Relaxed structures: Ia-3 Sc2O3(100) on Fm-3m MgO(100)

1 cell of Sc2O3(100) on 10 of MgO(100), with [010] along [01-2]; the film is strained by −4.9% and −4.9% in the plane and +4.3% along its normal. The learned potential PET-MAD placed the film on the substrate, for up to three pairs of terminations. DFT then relaxed up to 6 Å on each side of the interface, with the rest of the substrate held and the rest of the film rigid, and the same atoms of each slab alone.

The interface (90 Mg, 186 O and 64 Sc atoms), relaxed in r2SCAN+rVV10:
340
Lattice="2.9591 8.8772 0 -8.8772 2.9591 0 0 0 56" pbc="T T F"
O -4.441 1.479 7.531
O -1.482 1.479 7.531
Mg -5.921 2.959 7.547
Mg -2.962 2.959 7.547
Mg -0.003 2.959 7.547
O -7.4 4.438 7.531
O -4.441 4.438 7.531
O -1.482 4.438 7.531
O 1.477 4.438 7.531
Mg -5.921 5.918 7.547
Mg -2.962 5.918 7.547
Mg -0.003 5.918 7.547
O -4.441 7.397 7.531
O -1.482 7.397 7.531
O 1.477 7.397 7.531
Mg -5.921 8.877 7.547
Mg -2.962 8.877 7.547
Mg -0.003 8.877 7.547
Mg 2.956 8.877 7.547
O -4.441 10.357 7.531
Mg -4.441 1.479 9.635
Mg -1.482 1.479 9.635
Mg -7.4 4.439 9.635
Mg -4.441 4.439 9.635
Mg -1.482 4.439 9.635
Mg 1.477 4.439 9.635
Mg -4.441 7.397 9.635
Mg -1.482 7.397 9.635
Mg 1.477 7.397 9.635
Mg -4.441 10.357 9.635
O -5.921 2.959 9.654
O -2.962 2.959 9.654
O -0.003 2.958 9.654
O -5.921 5.918 9.654
O -2.962 5.918 9.654
O -0.003 5.918 9.654
O -5.921 8.877 9.654
O -2.962 8.877 9.654
O -0.003 8.877 9.654
O 2.956 8.877 9.654
O -1.481 1.479 11.747
Mg -5.92 2.959 11.73
Mg -2.961 2.959 11.73
Mg -0.002 2.959 11.73
O -7.399 4.438 11.747
O -4.44 4.438 11.747
O -1.481 4.438 11.747
O 1.478 4.438 11.747
Mg -5.92 5.918 11.73
Mg -2.961 5.918 11.73
Mg -0.002 5.918 11.73
O -4.44 7.397 11.747
O -1.481 7.397 11.747
O 1.478 7.397 11.747
Mg -5.92 8.877 11.73
Mg -2.961 8.877 11.73
Mg -0.002 8.877 11.73
Mg 2.957 8.877 11.73
O -4.44 10.356 11.747
O -1.481 10.356 11.747
O 0 0 13.83
Mg -4.439 1.48 13.83
Mg -1.48 1.48 13.83
O -5.918 2.959 13.83
O -2.959 2.959 13.83
O 0 2.959 13.83
Mg -7.398 4.439 13.83
Mg -4.439 4.439 13.83
Mg -1.48 4.439 13.83
Mg 1.48 4.439 13.83
O -5.918 5.918 13.83
O -2.959 5.918 13.83
O 0 5.918 13.83
Mg -4.439 7.398 13.83
Mg -1.479 7.398 13.83
Mg 1.48 7.398 13.83
O -5.918 8.877 13.83
O -2.959 8.877 13.83
O 0 8.877 13.83
Mg -4.439 10.357 13.83
Mg 0 0 15.922
O -4.439 1.48 15.922
O -1.48 1.48 15.922
Mg -5.918 2.959 15.922
Mg -2.959 2.959 15.922
Mg 0 2.959 15.922
O -7.398 4.439 15.922
O -4.439 4.439 15.922
O -1.48 4.439 15.922
O 1.48 4.439 15.922
Mg -5.918 5.918 15.922
Mg -2.959 5.918 15.922
Mg 0 5.918 15.922
O -4.439 7.398 15.922
O -1.479 7.398 15.922
O 1.48 7.398 15.922
Mg -5.918 8.877 15.922
Mg -2.959 8.877 15.922
Mg 0 8.877 15.922
O -4.439 10.357 15.922
O 0 0 18.015
Mg -4.439 1.479 18.015
Mg -1.48 1.48 18.015
O -5.918 2.959 18.015
O -2.959 2.959 18.015
O 0 2.959 18.015
Mg -7.398 4.439 18.015
Mg -4.439 4.439 18.015
Mg -1.48 4.439 18.015
Mg 1.48 4.439 18.015
O -5.918 5.918 18.015
O -2.959 5.918 18.015
O 0 5.918 18.015
Mg -4.439 7.398 18.015
Mg -1.479 7.398 18.015
Mg 1.48 7.398 18.015
O -5.918 8.877 18.015
O -2.959 8.877 18.015
O 0 8.877 18.015
Mg -4.439 10.357 18.015
Mg 0.001 0.003 20.126
O -4.438 1.482 20.094
O -1.47 1.491 20.114
Mg -5.928 2.973 20.119
Mg -2.952 2.973 20.116
Mg -0.002 2.954 20.111
O -1.466 4.449 20.118
O 1.475 4.44 20.102
O -7.399 4.462 20.125
O -4.438 4.454 20.125
Mg -5.912 5.916 20.116
Mg -2.962 5.922 20.132
Mg -0.007 5.926 20.11
O -4.452 7.39 20.125
O -1.48 7.384 20.123
O 1.48 7.377 20.12
Mg -5.913 8.883 20.114
Mg -2.969 8.866 20.118
Mg 0.009 8.868 20.116
O -4.447 10.352 20.112
Mg -4.442 1.482 22.123
Mg 1.477 4.44 22.116
O -0.001 0.009 22.186
Mg -1.481 1.475 22.227
O -5.93 2.987 22.176
O -2.908 3.002 22.189
Mg -1.48 4.444 22.215
O -3.002 8.849 22.186
O 0.017 8.847 22.166
Mg -4.435 10.373 22.225
O 0.029 3.015 22.29
Mg -7.38 4.439 22.269
Mg -4.445 4.439 22.26
O -2.951 5.918 22.27
O 0.01 5.86 22.302
O -5.941 5.977 22.289
Mg -4.441 7.404 22.258
Mg -1.483 7.405 22.257
Mg 1.467 7.4 22.252
O -5.961 8.836 22.265
O -1.457 10.345 24.013
O -4.519 10.395 24.25
Mg -0.003 0.006 24.283
O -1.424 1.453 24.271
Mg -3.036 2.889 24.299
O -4.441 4.478 24.299
O -1.484 7.378 24.32
Mg -0.023 8.932 24.322
Mg -2.881 8.952 24.321
Mg -5.876 2.875 24.386
Mg -0.002 2.899 24.39
O -7.383 4.459 24.371
Mg -5.887 5.869 24.442
Mg -2.972 5.934 24.413
Mg -0.032 5.981 24.446
O 1.456 7.395 24.354
Mg -5.921 8.941 24.351
O -4.465 7.451 24.574
O -1.447 4.405 24.743
O 1.488 4.473 25.091
O -3.287 2.496 26.149
O -2.718 9.663 26.132
Sc -1.953 3.519 27.023
Sc -3.998 8.674 27.13
Sc 1.46 4.551 27.32
Sc -4.452 1.622 27.453
O -0.156 3.329 27.939
O -5.823 8.775 27.947
O -2.433 4.945 28.234
O -5.381 3.376 28.279
O -3.532 7.189 28.267
O -0.592 8.741 28.283
O 0.574 5.878 28.526
O -6.543 6.218 28.545
O -2.834 2.419 28.685
O -3.122 9.709 28.703
Sc -3.832 4.014 29.424
Sc -0.915 4.982 29.522
Sc -5.059 7.132 29.543
Sc -2.124 8.103 29.452
Sc 0.796 2.496 29.588
Sc 2.089 6.661 29.583
Sc -6.391 2.505 29.717
Sc 0.423 9.638 29.709
O -0.897 1.647 30.56
O -4.696 5.507 30.628
O -1.262 6.609 30.628
O -5.076 10.479 30.55
O 1.281 8.036 30.848
O 0.32 3.922 30.883
O -7.253 4.092 30.854
O -6.291 8.205 30.886
O -4.899 2.869 30.963
O -2.352 4.265 30.964
O -3.615 7.856 30.978
O -1.067 9.261 30.965
Sc -0.027 0.144 31.716
Sc -2.981 6.058 31.767
Sc -1.215 3.019 32.092
Sc -5.63 4.486 32.114
Sc -0.337 7.646 32.115
Sc -4.752 9.113 32.091
Sc -4.463 1.629 32.507
Sc 1.454 4.586 32.481
O -2.849 2.67 33.247
O -6.753 5.745 33.248
O 0.787 6.39 33.248
O -3.117 9.464 33.247
O -0.548 1.369 33.329
O -4.135 5.408 33.33
O -1.832 6.726 33.33
O -5.419 10.765 33.33
O -5.417 3.112 33.642
O -0.198 3.973 33.643
O -5.769 8.162 33.642
O -0.549 9.023 33.643
Sc -2.134 1.217 34.672
Sc 0.716 2.369 34.672
Sc -3.722 3.849 34.672
Sc -0.654 5.654 34.672
Sc -5.312 6.481 34.672
Sc 2.195 6.807 34.672
Sc -2.243 8.287 34.672
Sc -3.832 10.92 34.672
O -7.249 3.724 35.702
O -2.029 4.584 35.701
O -3.937 7.551 35.702
O 1.282 8.412 35.701
O -3.312 2.289 36.014
O 0.932 5.808 36.015
O -6.899 6.327 36.015
O -2.656 9.847 36.015
O -0.693 1.951 36.096
O -4.597 5.027 36.097
O -1.369 7.108 36.097
O -5.274 10.183 36.096
Sc -0.024 0.15 36.89
Sc -2.982 6.068 36.89
Sc -1.812 3.212 37.238
Sc -6.251 4.691 37.238
Sc 0.285 7.444 37.237
Sc -4.154 8.923 37.237
Sc -4.462 1.63 37.585
Sc 1.456 4.589 37.585
O -5.131 3.431 38.379
O -0.158 3.546 38.378
O -5.808 8.588 38.379
O -0.835 8.704 38.379
O -7.75 3.767 38.461
O -2.46 4.847 38.461
O -3.507 7.288 38.46
O 1.784 8.367 38.461
O -2.81 2.244 38.773
O -6.468 6.064 38.774
O 0.501 6.071 38.773
O -3.157 9.891 38.774
Sc 0.717 2.369 39.803
Sc -6.572 2.695 39.803
Sc -3.723 3.848 39.803
Sc -0.873 5.001 39.803
Sc 2.196 6.808 39.803
Sc -5.093 7.135 39.803
Sc -2.243 8.287 39.803
Sc 0.606 9.441 39.803
O -0.978 1.632 40.833
O -4.636 5.453 40.832
O -1.33 6.683 40.833
O -4.988 10.502 40.833
O -4.986 2.849 41.146
O 0.304 3.929 41.146
O -6.271 8.207 41.145
O -0.981 9.286 41.146
O -7.287 4.149 41.228
O -2.315 4.265 41.227
O -3.652 7.869 41.227
O 1.321 7.986 41.228
Sc -0.025 0.15 41.977
Sc -2.983 6.068 41.99
Sc -1.189 3.008 42.358
Sc -5.664 4.498 42.372
Sc -0.301 7.637 42.37
Sc -4.778 9.126 42.356
Sc -4.463 1.63 42.746
Sc 1.457 4.585 42.7
O -0.451 1.405 43.52
O -6.803 5.743 43.509
O 0.84 6.388 43.501
O -5.516 10.728 43.517
O -2.815 2.608 43.615
O -4.132 5.394 43.575
O -1.835 6.74 43.57
O -3.152 9.529 43.61
O -0.252 4.039 43.84
O -5.711 8.089 43.842
O -5.368 3.126 43.925
O -0.6 9.01 43.921
Sc -1.913 1.025 44.796
Sc -3.664 3.952 44.84
Sc -2.306 8.184 44.83
Sc -4.056 11.108 44.796
Sc -0.565 5.684 44.909
Sc -5.399 6.449 44.918
Sc 0.572 2.553 45.071
Sc -6.537 9.576 45.067
O -7.359 3.861 45.844
O -2.103 4.774 45.822
O -3.86 7.363 45.827
O 1.385 8.266 45.838
O -0.946 1.93 46.234
O 0.902 5.743 46.233
O -6.867 6.375 46.243
O -5.022 10.191 46.23
O -4.556 4.806 46.543
O -1.4 7.331 46.523
Sc -2.972 6.073 46.934
Sc -0.034 0.149 47.329
Sc -6.442 4.79 47.338
Sc 0.472 7.324 47.331
O -7.585 3.924 48.531
O 1.586 8.203 48.529

The strained slab of Ia-3 Sc2O3(100) alone (96 O and 64 Sc atoms), relaxed in r2SCAN+rVV10:
160
Lattice="2.9591 8.8772 0 -8.8772 2.9591 0 0 0 35.84" pbc="T T F"
O -3.122 2.536 6.621
O -2.783 9.736 6.621
Sc -4.432 1.698 7.811
Sc -1.972 3.401 7.804
Sc -3.933 8.872 7.804
Sc 1.486 4.658 8.217
O -0.099 3.402 8.633
O -5.806 8.872 8.635
O -5.359 3.489 8.915
O -2.403 4.972 8.916
O -3.502 7.302 8.917
O -0.547 8.786 8.915
O -2.877 2.456 9.313
O 0.614 5.945 9.339
O -6.52 6.329 9.34
O -3.029 9.819 9.313
Sc -3.835 4.099 10.074
Sc -2.071 8.177 10.075
Sc -0.931 5.036 10.238
Sc -4.976 7.24 10.238
Sc 0.806 2.546 10.313
Sc -6.326 2.582 10.35
Sc 2.165 6.77 10.313
Sc 0.42 9.694 10.35
O -0.893 1.716 11.228
O -5.014 10.56 11.228
O -4.656 5.591 11.308
O -1.25 6.685 11.308
O -7.22 4.156 11.543
O 1.314 8.12 11.544
O -4.863 2.947 11.631
O 0.34 3.983 11.587
O -2.337 4.328 11.649
O -3.569 7.948 11.65
O -6.246 8.292 11.587
O -1.043 9.329 11.631
Sc 0.006 0.22 12.402
Sc -2.953 6.138 12.446
Sc -1.194 3.087 12.78
Sc -5.593 4.559 12.792
Sc -0.313 7.717 12.792
Sc -4.713 9.189 12.78
Sc -4.433 1.7 13.177
Sc 1.485 4.658 13.165
O -2.819 2.741 13.93
O -6.723 5.816 13.93
O 0.817 6.46 13.93
O -3.087 9.535 13.929
O -0.517 1.44 14.011
O -4.104 5.479 14.012
O -1.802 6.797 14.012
O -5.389 10.836 14.012
O -5.387 3.183 14.324
O -0.168 4.043 14.325
O -5.739 8.232 14.325
O -0.519 9.094 14.325
Sc -2.104 1.287 15.354
Sc 0.746 2.44 15.354
Sc -3.692 3.92 15.354
Sc -0.624 5.725 15.355
Sc -5.282 6.552 15.354
Sc 2.226 6.878 15.354
Sc -2.212 8.358 15.354
Sc -3.802 10.99 15.355
O -7.218 3.795 16.384
O -1.999 4.655 16.383
O -3.907 7.621 16.384
O 1.312 8.483 16.383
O -3.281 2.359 16.696
O 0.962 5.878 16.697
O -6.869 6.397 16.697
O -2.625 9.918 16.697
O -0.663 2.021 16.778
O -4.567 5.098 16.779
O -1.338 7.179 16.779
O -5.244 10.254 16.778
Sc 0.006 0.221 17.572
Sc -2.952 6.139 17.572
Sc -1.782 3.282 17.92
Sc -6.221 4.762 17.92
Sc 0.316 7.515 17.919
Sc -4.123 8.994 17.919
Sc -4.432 1.7 18.267
Sc 1.486 4.66 18.267
O -5.101 3.501 19.061
O -0.128 3.617 19.06
O -7.72 3.838 19.143
O -2.43 4.918 19.143
O -3.477 7.358 19.142
O 1.814 8.438 19.143
O -5.778 8.659 19.061
O -0.805 8.775 19.061
O -2.78 2.314 19.456
O -6.437 6.135 19.456
O 0.531 6.142 19.456
O -3.127 9.962 19.456
Sc 0.747 2.44 20.485
Sc -6.542 2.766 20.486
Sc -3.693 3.919 20.485
Sc -0.843 5.072 20.486
Sc 2.226 6.879 20.485
Sc -5.063 7.205 20.485
Sc -2.213 8.358 20.485
Sc 0.637 9.511 20.486
O -0.948 1.703 21.515
O -4.606 5.524 21.514
O -1.3 6.753 21.515
O -4.958 10.573 21.515
O -4.956 2.919 21.828
O 0.334 4 21.828
O -6.24 8.277 21.827
O -0.951 9.356 21.828
O -7.257 4.22 21.91
O -2.285 4.336 21.909
O -3.622 7.94 21.909
O 1.351 8.057 21.911
Sc 0.006 0.221 22.659
Sc -2.953 6.138 22.672
Sc -1.159 3.079 23.04
Sc -4.748 9.197 23.039
Sc -5.634 4.569 23.054
Sc -0.271 7.708 23.052
Sc -4.433 1.701 23.428
Sc 1.487 4.656 23.383
O -0.421 1.476 24.202
O -6.773 5.813 24.191
O 0.87 6.459 24.183
O -5.486 10.798 24.199
O -2.785 2.679 24.297
O -4.102 5.465 24.257
O -1.804 6.81 24.252
O -3.122 9.6 24.292
O -0.222 4.11 24.522
O -5.681 8.16 24.524
O -5.338 3.196 24.607
O -0.57 9.081 24.603
Sc -1.883 1.096 25.478
Sc -3.634 4.022 25.522
Sc -2.276 8.255 25.512
Sc -4.026 11.179 25.478
Sc -0.535 5.754 25.591
Sc -5.369 6.519 25.6
Sc -6.507 9.647 25.749
Sc 0.602 2.623 25.753
O -7.329 3.931 26.526
O -2.072 4.844 26.504
O -3.83 7.434 26.509
O 1.415 8.336 26.52
O -0.915 2.001 26.916
O 0.933 5.813 26.915
O -6.837 6.445 26.925
O -4.992 10.262 26.912
O -4.526 4.877 27.225
O -1.37 7.402 27.205
Sc -2.942 6.144 27.616
Sc -0.004 0.219 28.011
Sc -6.412 4.861 28.02
Sc 0.502 7.395 28.013
O -7.555 3.995 29.213
O 1.616 8.274 29.211

The interface (90 Mg, 186 O and 64 Sc atoms), relaxed in r2SCAN+rVV10:
340
Lattice="2.9591 8.8772 0 -8.8772 2.9591 0 0 0 53.76" pbc="T T F"
O -4.441 1.479 6.641
O -1.482 1.479 6.641
O -7.4 4.438 6.641
O -4.441 4.438 6.641
O -1.482 4.438 6.641
O 1.477 4.438 6.641
O -4.441 7.397 6.641
O -1.482 7.397 6.641
O 1.477 7.397 6.641
O -4.441 10.357 6.641
Mg -5.921 2.959 6.657
Mg -2.962 2.959 6.657
Mg -0.003 2.959 6.657
Mg -5.921 5.918 6.657
Mg -2.962 5.918 6.657
Mg -0.003 5.918 6.657
Mg -5.921 8.877 6.657
Mg -2.962 8.877 6.657
Mg -0.003 8.877 6.657
Mg 2.956 8.877 6.657
Mg -4.441 1.479 8.746
Mg -1.482 1.479 8.746
Mg -7.4 4.439 8.746
Mg -4.441 4.439 8.746
Mg -1.482 4.439 8.746
Mg 1.477 4.439 8.746
Mg -4.441 7.397 8.746
Mg -1.482 7.397 8.746
Mg 1.477 7.397 8.746
Mg -4.441 10.357 8.746
O -5.921 2.959 8.764
O -2.962 2.959 8.764
O -0.003 2.958 8.764
O -5.921 5.918 8.764
O -2.962 5.918 8.764
O -0.003 5.918 8.764
O -5.921 8.877 8.764
O -2.962 8.877 8.764
O -0.003 8.877 8.764
O 2.956 8.877 8.764
Mg -5.92 2.959 10.84
Mg -2.961 2.959 10.84
Mg -0.002 2.959 10.84
Mg -5.92 5.918 10.84
Mg -2.961 5.918 10.84
Mg -0.002 5.918 10.84
Mg -5.92 8.877 10.84
Mg -2.961 8.877 10.84
Mg -0.002 8.877 10.84
Mg 2.957 8.877 10.84
O -1.481 1.479 10.858
O -7.399 4.438 10.858
O -4.44 4.438 10.858
O -1.481 4.438 10.858
O 1.478 4.438 10.858
O -4.44 7.397 10.858
O -1.481 7.397 10.858
O 1.478 7.397 10.858
O -4.44 10.356 10.858
O -1.481 10.356 10.858
O 0 0 12.94
Mg -4.439 1.48 12.94
Mg -1.48 1.48 12.94
O -5.918 2.959 12.94
O -2.959 2.959 12.94
O 0 2.959 12.94
Mg -7.398 4.439 12.94
Mg -4.439 4.439 12.94
Mg -1.48 4.439 12.94
Mg 1.48 4.439 12.94
O -5.918 5.918 12.94
O -2.959 5.918 12.94
O 0 5.918 12.94
Mg -4.439 7.398 12.94
Mg -1.479 7.398 12.94
Mg 1.48 7.398 12.94
O -5.918 8.877 12.94
O -2.959 8.877 12.94
O 0 8.877 12.94
Mg -4.439 10.357 12.94
Mg 0 0 15.033
O -4.439 1.48 15.033
O -1.48 1.48 15.033
Mg -5.918 2.959 15.033
Mg -2.959 2.959 15.033
Mg 0 2.959 15.033
O -7.398 4.439 15.033
O -4.439 4.439 15.033
O -1.48 4.439 15.033
O 1.48 4.439 15.033
Mg -5.918 5.918 15.033
Mg -2.959 5.918 15.033
Mg 0 5.918 15.033
O -4.439 7.398 15.033
O -1.479 7.398 15.033
O 1.48 7.398 15.033
Mg -5.918 8.877 15.033
Mg -2.959 8.877 15.033
Mg 0 8.877 15.033
O -4.439 10.357 15.033
O 0 0 17.125
Mg -4.439 1.479 17.125
Mg -1.48 1.48 17.125
O -5.918 2.959 17.125
O -2.959 2.959 17.125
O 0 2.959 17.125
Mg -7.398 4.439 17.125
Mg -4.439 4.439 17.125
Mg -1.48 4.439 17.125
Mg 1.48 4.439 17.125
O -5.918 5.918 17.125
O -2.959 5.918 17.125
O 0 5.918 17.125
Mg -4.439 7.398 17.125
Mg -1.479 7.398 17.125
Mg 1.48 7.398 17.125
O -5.918 8.877 17.125
O -2.959 8.877 17.125
O 0 8.877 17.125
Mg -4.439 10.357 17.125
Mg -0.004 0.001 19.215
O -4.445 1.485 19.235
O -1.477 1.477 19.228
Mg -5.919 2.952 19.223
Mg -2.959 2.96 19.231
Mg -0.002 2.961 19.22
O -7.399 4.43 19.215
O -4.449 4.434 19.225
O -1.476 4.438 19.219
Mg -5.918 5.924 19.215
Mg -2.956 5.921 19.229
Mg 0.002 5.925 19.216
O -7.394 7.403 19.214
O -4.438 7.401 19.227
O -1.48 7.404 19.222
O 1.492 7.405 19.223
Mg -5.914 8.875 19.223
Mg -2.954 8.873 19.227
Mg -0.005 8.88 19.233
O -4.441 10.355 19.22
Mg -1.509 1.491 21.335
O 0.019 2.936 21.304
O -2.954 2.972 21.329
Mg -7.393 4.432 21.284
Mg -4.442 4.44 21.308
Mg -1.479 4.462 21.321
O -5.955 5.929 21.291
O -2.95 5.922 21.311
O 0.029 5.929 21.281
Mg -7.391 7.41 21.308
Mg -4.418 7.386 21.346
Mg -1.478 7.387 21.343
Mg 1.478 7.405 21.319
O -5.894 8.893 21.349
O -2.974 8.887 21.345
O 0.002 8.877 21.319
Mg -4.435 10.342 21.293
Mg -4.437 1.488 21.364
O -5.982 2.937 21.362
O -8.848 2.955 21.359
Mg -0.025 2.994 23.343
O -4.571 4.483 23.259
Mg -5.88 5.969 23.349
Mg 0.045 5.966 23.35
O -1.488 1.491 23.424
O -1.306 4.493 23.376
O -7.37 7.381 23.427
O -1.456 7.375 23.438
O 1.483 7.402 23.416
Mg -2.9 8.791 23.416
Mg 2.855 8.87 23.389
O -1.489 10.33 23.424
Mg -2.962 2.994 23.499
O -4.423 7.4 23.463
Mg -5.951 8.837 23.489
Mg -0.018 8.892 23.487
Mg -5.848 2.955 23.552
Mg -2.973 5.82 23.579
O -7.511 4.489 23.714
O -4.491 10.298 23.811
O -2.969 4.216 25.134
O -5.988 3.07 25.56
Sc -7.528 4.52 25.86
Sc -4.261 10.299 25.99
Sc -1.275 4.551 26.21
Sc -4.218 3.611 26.395
O -0.256 2.623 26.605
O -5.838 9.379 26.804
O -3.713 1.824 26.872
O -2.045 6.34 26.947
O -6.295 5.342 27.13
O -7.916 3.014 27.181
O -3.278 9.138 27.215
O 0.362 5.208 27.256
O 0.638 8.549 27.411
O -2.467 3.845 27.638
Sc -1.872 1.901 27.982
Sc -0.396 6.902 28.068
Sc 2.363 7.883 28.145
Sc 0.942 3.589 28.233
Sc -4.878 8.343 28.258
Sc -1.752 9.829 28.31
Sc -6.456 3.762 28.541
Sc -3.01 5.548 28.5
O -4.609 4.427 29.226
O -0.767 0.627 29.337
O -6.49 7.477 29.29
O -1.327 8.287 29.39
O -3.171 1.773 29.625
O -5.834 2.147 29.585
O -0.539 3.249 29.57
O -3.925 7.03 29.6
O 1.035 7.083 29.625
O -5.206 9.777 29.581
O -1.514 5.767 29.684
O -7.137 4.997 29.79
Sc 0.434 8.877 30.443
Sc -5.503 6.003 30.481
Sc 0.05 1.655 30.835
Sc -4.292 3.056 30.794
Sc -6.725 8.847 30.798
Sc -2.256 7.344 30.875
Sc -1.049 4.465 31.146
Sc -4.058 10.403 31.186
O -1.409 0.705 32.039
O -7.668 3.328 31.957
O -2.695 3.444 31.956
O -4.996 4.744 32.039
O 0.533 5.527 31.957
O -6.043 7.185 32.038
O -0.753 8.264 32.039
O -3.372 8.602 31.957
O -5.346 2.141 32.352
O -0.127 3.002 32.352
O -2.036 5.969 32.352
O -5.694 9.788 32.352
Sc -1.82 2.266 33.381
Sc -6.259 3.746 33.381
Sc 1.248 4.073 33.381
Sc -3.409 4.899 33.382
Sc -0.34 6.706 33.381
Sc -4.78 8.185 33.381
Sc 2.728 8.511 33.382
Sc -1.93 9.338 33.382
O -3.515 1.53 34.411
O -7.173 5.35 34.41
O -3.867 6.58 34.411
O 1.353 7.44 34.41
O -7.522 2.746 34.724
O -2.233 3.826 34.724
O 0.07 5.145 34.723
O -3.517 9.183 34.724
O -0.946 1.087 34.806
O -4.852 4.162 34.805
O -6.189 7.766 34.805
O -1.215 7.884 34.807
Sc -5.519 5.965 35.599
Sc 0.399 8.924 35.599
Sc -3.731 2.902 35.946
Sc -8.169 4.383 35.947
Sc 1.57 6.068 35.947
Sc -2.87 7.548 35.947
Sc -1.081 4.486 36.294
Sc -4.04 10.404 36.294
O -5.385 2.568 37.088
O -0.412 2.684 37.088
O -1.75 6.287 37.089
O -5.654 9.362 37.087
O -3.084 1.267 37.169
O -6.671 5.306 37.17
O -4.368 6.623 37.17
O 0.922 7.703 37.17
O -7.954 3.01 37.483
O -2.735 3.87 37.483
O 0.572 5.1 37.483
O -3.086 8.921 37.483
Sc -1.821 2.266 38.512
Sc 1.029 3.42 38.513
Sc -6.259 3.747 38.512
Sc -3.191 5.552 38.513
Sc -0.341 6.705 38.512
Sc 2.509 7.858 38.513
Sc -4.779 8.185 38.512
Sc -1.711 9.991 38.512
O -0.908 0.662 39.542
O -4.565 4.481 39.542
O -6.474 7.448 39.542
O -1.254 8.309 39.541
O -3.23 1.848 39.936
O -5.848 2.186 39.854
O -0.558 3.265 39.855
O -7.133 4.925 39.938
O -1.604 5.705 39.855
O -3.905 7.005 39.937
O 1.067 7.122 39.936
O -5.192 9.744 39.855
Sc -5.545 5.981 40.744
Sc 0.427 8.922 40.71
Sc -4.31 3.137 41.039
Sc -2.319 7.412 41.042
Sc 0.141 1.587 41.107
Sc -6.713 8.794 41.074
Sc -1.086 4.452 41.401
Sc -4.079 10.452 41.464
O 0.488 5.525 42.235
O -1.368 0.66 42.323
O -2.644 3.438 42.346
O -5.031 4.731 42.262
O -6.1 7.174 42.282
O -0.767 8.309 42.256
O -3.388 8.677 42.326
O -7.659 3.345 42.368
O -5.298 2.222 42.486
O -2.106 5.998 42.468
O -5.808 9.782 42.543
O -0.062 2.987 42.574
Sc -3.53 4.964 43.466
Sc -0.496 6.676 43.459
Sc -1.767 9.542 43.488
Sc -7.525 6.922 43.647
Sc -1.612 2.114 43.663
Sc -6.073 11.331 43.78
Sc -6.193 3.594 43.857
Sc -4.689 8.565 43.906
O -4.201 10.493 44.499
O -3.316 1.561 44.569
O -3.79 6.737 44.555
O 1.092 7.404 44.635
O -6.946 5.311 44.666
O -0.454 5.111 44.898
O -4.585 4.213 44.975
O -1.699 8.275 45.05
O -0.9 0.869 45.108
O -6.292 7.898 45.174
Sc 0.285 8.942 45.729
Sc -5.219 5.974 45.756
Sc 0.939 5.934 45.992
Sc -2.269 6.8 46.251
O -0.199 7.194 46.989
O -3.872 6.44 47.168
